Relaxed structures from a DFT study of interstitial Cl in amorphous In-Ga-Zn oxide (In:Ga:Zn = 1:4:1)

They can include metastable forms and reference structures, such as a clean host or a free molecule. Learned potentials proposed many of the starting structures, and made any amorphous part.

A periodic cell (ClGa48In12O102Zn12, charge -1), relaxed in r2SCAN:
175
Lattice="12.821 0 0 0 12.821 0 0 0 12.821" pbc="T T T"
O 10.893 1.597 0.224
O 6.042 4.973 0.166
Ga 4.444 1.313 0.32
Cl 7.073 10.162 0.317
O 11.881 11.401 0.271
O 6.267 1.891 0.523
O 0.244 7.789 0.524
O 10.453 9.025 0.54
In 3.711 11.207 0.483
O 8.73 3.781 0.637
O 1.435 4.881 0.63
Ga 12.702 1.569 0.661
In 4.485 6.334 0.716
O 2.779 7.472 0.655
Ga 6.883 3.58 1
O 10.483 6.337 0.996
Zn 7.606 7.139 1.075
O 1.746 10.401 1.083
O 3.515 2.824 1.216
Ga 7.415 0.605 1.4
O 0.726 0.217 1.585
Ga 11.591 7.788 1.639
O 3.792 0.149 1.66
Ga 1.581 8.643 1.739
Ga 9.522 5.008 1.819
O 5.815 7.5 1.835
Ga 0.164 11.218 1.841
Zn 10.07 2.205 1.949
Ga 9.394 9.677 1.873
O 12.816 2.897 2.018
Ga 6.167 9.31 2.242
O 4.474 10.129 2.165
Ga 0.589 4.668 2.262
O 8.036 8.557 2.377
O 8.331 1.725 2.52
O 12.657 9.35 2.459
Zn 2.331 0.893 2.584
O 4.174 5.477 2.721
O 8.157 5.91 2.683
O 9.342 11.281 2.728
O 6.523 12.491 2.672
O 6.44 3.703 2.805
O 12.548 6.24 2.789
O 10.46 3.924 2.906
Zn 3.518 3.643 3.015
O 11.044 1.046 3.142
Zn 6.178 5.602 3.136
O 10.452 8.506 3.145
O 1.994 7.998 3.464
Ga 12.511 2.005 3.619
O 1.705 4.259 3.633
O 12.154 11.476 3.647
Ga 7.738 11.584 3.745
Zn 5.2 0.658 3.758
Ga 7.531 2.64 3.894
Ga 3.886 10.557 3.851
O 3.677 1.916 4.005
In 8.863 7.362 4.027
O 6.643 10.105 3.95
Ga 11.603 9.682 4.116
O 2.043 10.988 4.059
Ga 10.507 12.425 4.143
O 1.169 1.058 4.194
In 3.588 6.86 4.221
Ga 12.241 6.716 4.519
Ga 10.344 4.229 4.746
O 10.483 6.15 4.727
O 5.854 6.661 4.72
O 4.166 8.911 4.717
O 4.483 11.982 4.839
O 6.499 1.597 4.947
O 8.789 12.584 4.869
O 12.025 3.111 5.035
O 8.61 3.57 5.028
Ga 0.75 12.196 5.006
O 12.474 8.397 5.158
In 1.569 9.296 5.185
Zn 1.073 4.303 5.428
O 10.499 10.377 5.503
Ga 2.857 1.543 5.634
In 6.147 8.8 5.559
O 11.65 0.207 5.693
O 8.188 8.299 5.699
O 2.689 5.856 5.888
O 0.05 5.944 6.194
O 0.369 10.87 6.285
O 1.917 0.127 6.415
Ga 6.041 5.876 6.406
Ga 11.515 1.925 6.53
Zn 5.733 2.497 6.465
O 2.267 3.134 6.466
O 5.062 4.329 6.476
O 10.433 4.359 6.647
Ga 4.859 12.069 6.634
In 8.312 0.454 6.828
O 4.349 1.122 6.818
O 7.717 5.406 6.865
O 2.401 8.41 6.851
O 6.669 12.086 6.942
O 9.753 1.92 6.957
Ga 8.736 3.563 7.019
In 9.701 9.023 6.987
O 5.09 10.043 7.013
Ga 11.369 11.47 6.96
Ga 3.396 4.523 7.208
O 5.426 7.411 7.225
Ga 11.283 5.817 7.275
Ga 1.493 6.843 7.284
O 7.29 2.408 7.647
Ga 4.065 8.577 7.631
O 12.629 2.593 7.789
O 9.99 7.042 7.798
O 9.682 11.974 7.787
Ga 1.266 12.352 8.02
O 11.266 9.941 8.165
O 12.287 12.651 8.243
Zn 1.708 2.534 8.346
O 2.466 5.696 8.395
Ga 8.542 5.978 8.409
O 8.255 9.645 8.363
O 0.305 7.767 8.471
In 6.389 10.817 8.629
O 4.455 11.904 8.718
Zn 4.25 1.081 8.828
O 3.613 3.347 8.788
O 8.765 4.205 8.917
O 11.968 5.274 8.863
Ga 0.064 9.531 8.914
O 1.494 10.733 8.887
O 2.21 0.781 9.186
Ga 12.091 3.543 9.35
O 3.726 8.803 9.394
Ga 7.276 3.053 9.455
Ga 9.267 11.265 9.476
O 7.68 6.87 9.743
Ga 11.543 0.502 9.78
O 7.597 12.066 9.76
O 5.679 1.861 9.903
O 11.028 2.233 10.023
O 1.035 3.51 9.963
Zn 12.348 6.771 10.001
Ga 8.035 8.656 9.958
Ga 2.08 5.012 10.065
In 3.226 10.83 10.064
O 6.139 4.417 10.207
O 6.367 9.382 10.188
Ga 4.544 3.348 10.426
O 10.356 12.238 10.62
O 9.343 9.742 10.707
O 12.511 9.871 10.817
O 8.091 2.177 10.854
O 1.203 6.386 10.894
Ga 4.873 8.575 10.859
O 0.084 0.243 10.995
O 10.915 7.474 11.025
Ga 1.863 0.978 11.068
In 6.875 0.47 11.259
Ga 6.691 5.847 11.277
O 3.357 4.586 11.395
O 10.776 4.651 11.415
O 3.515 1.992 11.53
In 9.814 2.893 11.648
O 5.26 6.999 11.609
Ga 10.899 9.235 11.576
O 2.21 11.951 11.636
Ga 0.357 11.378 11.742
O 3.946 9.852 11.76
Ga 10.046 6.182 11.989
O 8.21 6.499 12.225
O 5.106 12.611 12.192
O 1.132 2.196 12.328
Zn 10.259 12.498 12.571
Ga 2.463 3.444 12.659
Ga 1.389 6.567 12.662
O 8.383 0.062 12.806

A periodic cell (ClGa48In12O102Zn12, charge -1), relaxed in HSE06:
175
Lattice="12.821 0 0 0 12.821 0 0 0 12.821" pbc="T T T"
O 10.893 1.609 0.226
O 6.033 4.995 0.181
Ga 4.445 1.308 0.314
Cl 7.104 10.165 0.33
O 11.895 11.414 0.264
O 6.255 1.91 0.54
O 0.259 7.774 0.542
O 10.465 9.039 0.53
In 3.712 11.199 0.483
O 8.718 3.794 0.639
O 1.432 4.871 0.631
Ga 12.7 1.575 0.667
In 4.5 6.365 0.735
O 2.782 7.461 0.659
Ga 6.875 3.597 1.004
O 10.472 6.348 0.999
Zn 7.616 7.154 1.075
O 1.767 10.398 1.113
O 3.508 2.818 1.212
Ga 7.404 0.626 1.401
O 3.77 0.141 1.627
O 0.715 0.224 1.595
Ga 11.593 7.795 1.63
Ga 1.582 8.64 1.749
Ga 9.514 5.014 1.817
O 5.828 7.52 1.839
Ga 0.172 11.219 1.829
Ga 9.402 9.678 1.865
Zn 10.071 2.208 1.961
O 12.799 2.897 2.024
Ga 6.179 9.325 2.249
O 4.495 10.149 2.17
Ga 0.587 4.662 2.262
O 8.053 8.565 2.378
O 12.658 9.356 2.449
O 8.325 1.74 2.52
Zn 2.332 0.891 2.583
O 4.173 5.498 2.729
O 8.164 5.928 2.686
O 9.354 11.272 2.731
O 6.537 12.502 2.679
O 6.447 3.724 2.808
O 12.553 6.23 2.797
O 10.445 3.933 2.906
Zn 3.518 3.647 3.004
O 11.042 1.042 3.148
Zn 6.181 5.62 3.141
O 10.464 8.505 3.134
O 2.014 8.01 3.472
Ga 12.51 1.997 3.622
O 1.703 4.24 3.623
O 12.16 11.472 3.647
Ga 7.75 11.581 3.732
Zn 5.21 0.655 3.787
Ga 7.531 2.657 3.892
Ga 3.895 10.547 3.858
O 3.664 1.902 4.006
In 8.881 7.373 4.017
O 6.663 10.102 3.952
Ga 11.605 9.685 4.109
O 2.06 10.977 4.09
Ga 10.513 12.422 4.144
O 1.16 1.048 4.199
In 3.594 6.867 4.233
Ga 12.232 6.717 4.516
Ga 10.338 4.23 4.745
O 10.481 6.151 4.723
O 5.842 6.655 4.734
O 4.193 8.904 4.713
O 4.5 11.967 4.849
O 6.496 1.623 4.943
O 8.794 12.566 4.872
O 12.009 3.102 5.029
O 8.608 3.575 5.03
Ga 0.752 12.189 5.008
O 12.483 8.398 5.135
In 1.561 9.293 5.188
Zn 1.105 4.327 5.422
O 10.501 10.361 5.506
Ga 2.852 1.538 5.638
In 6.157 8.793 5.556
O 11.641 0.199 5.696
O 8.193 8.297 5.681
O 2.685 5.851 5.884
O 0.046 5.955 6.194
O 0.365 10.866 6.278
O 1.907 0.129 6.42
Ga 6.035 5.877 6.415
Ga 11.505 1.925 6.516
Zn 5.737 2.495 6.481
O 2.267 3.131 6.47
O 5.058 4.333 6.501
O 10.426 4.361 6.642
Ga 4.871 12.068 6.638
In 8.329 0.444 6.822
O 4.344 1.115 6.819
O 2.414 8.402 6.835
O 9.745 1.919 6.944
O 7.705 5.404 6.874
Ga 8.731 3.562 7.02
In 9.691 9.022 6.984
O 5.114 10.047 7.01
Ga 11.369 11.459 6.956
O 6.669 12.119 6.979
Ga 3.392 4.516 7.217
O 5.426 7.419 7.219
Ga 11.278 5.814 7.271
Ga 1.496 6.846 7.286
Ga 4.074 8.59 7.622
O 7.295 2.409 7.655
O 12.613 2.571 7.788
O 9.983 7.039 7.779
O 9.682 11.969 7.793
Ga 1.259 12.353 8.023
O 11.266 9.926 8.145
O 12.281 12.634 8.246
Zn 1.699 2.528 8.346
O 8.244 9.645 8.345
O 2.455 5.688 8.39
Ga 8.54 5.977 8.405
O 0.319 7.769 8.479
In 6.39 10.825 8.636
O 4.45 11.886 8.722
Zn 4.249 1.064 8.833
O 3.604 3.349 8.795
O 8.757 4.207 8.911
O 11.945 5.267 8.861
Ga 0.057 9.531 8.906
O 1.488 10.731 8.882
O 2.207 0.776 9.187
Ga 12.084 3.535 9.335
O 3.736 8.812 9.384
Ga 7.277 3.055 9.459
Ga 9.264 11.269 9.48
O 7.687 6.872 9.74
Ga 11.537 0.508 9.77
O 7.594 12.049 9.783
O 5.676 1.861 9.904
O 1.021 3.512 9.949
Ga 8.027 8.657 9.934
O 11.021 2.235 10.024
Zn 12.358 6.756 10.002
Ga 2.079 4.999 10.06
In 3.214 10.821 10.055
O 6.141 4.409 10.23
O 6.367 9.383 10.179
Ga 4.541 3.34 10.423
O 10.358 12.241 10.616
O 9.347 9.729 10.679
O 12.495 9.873 10.805
O 8.092 2.176 10.855
O 1.207 6.367 10.904
Ga 4.875 8.584 10.852
O 0.082 0.248 10.975
O 10.922 7.461 11.033
Ga 1.863 0.966 11.07
In 6.883 0.469 11.261
Ga 6.68 5.851 11.286
O 3.346 4.559 11.385
O 10.753 4.645 11.433
O 3.512 1.973 11.53
In 9.808 2.892 11.649
O 5.256 7.011 11.612
Ga 10.891 9.22 11.56
O 2.191 11.933 11.62
O 3.955 9.87 11.747
Ga 0.334 11.386 11.713
Ga 10.037 6.181 11.994
O 8.204 6.496 12.223
O 5.133 12.616 12.202
O 1.132 2.185 12.328
Zn 10.257 12.517 12.564
Ga 2.46 3.434 12.658
Ga 1.397 6.555 12.668
O 8.373 0.074 12.814
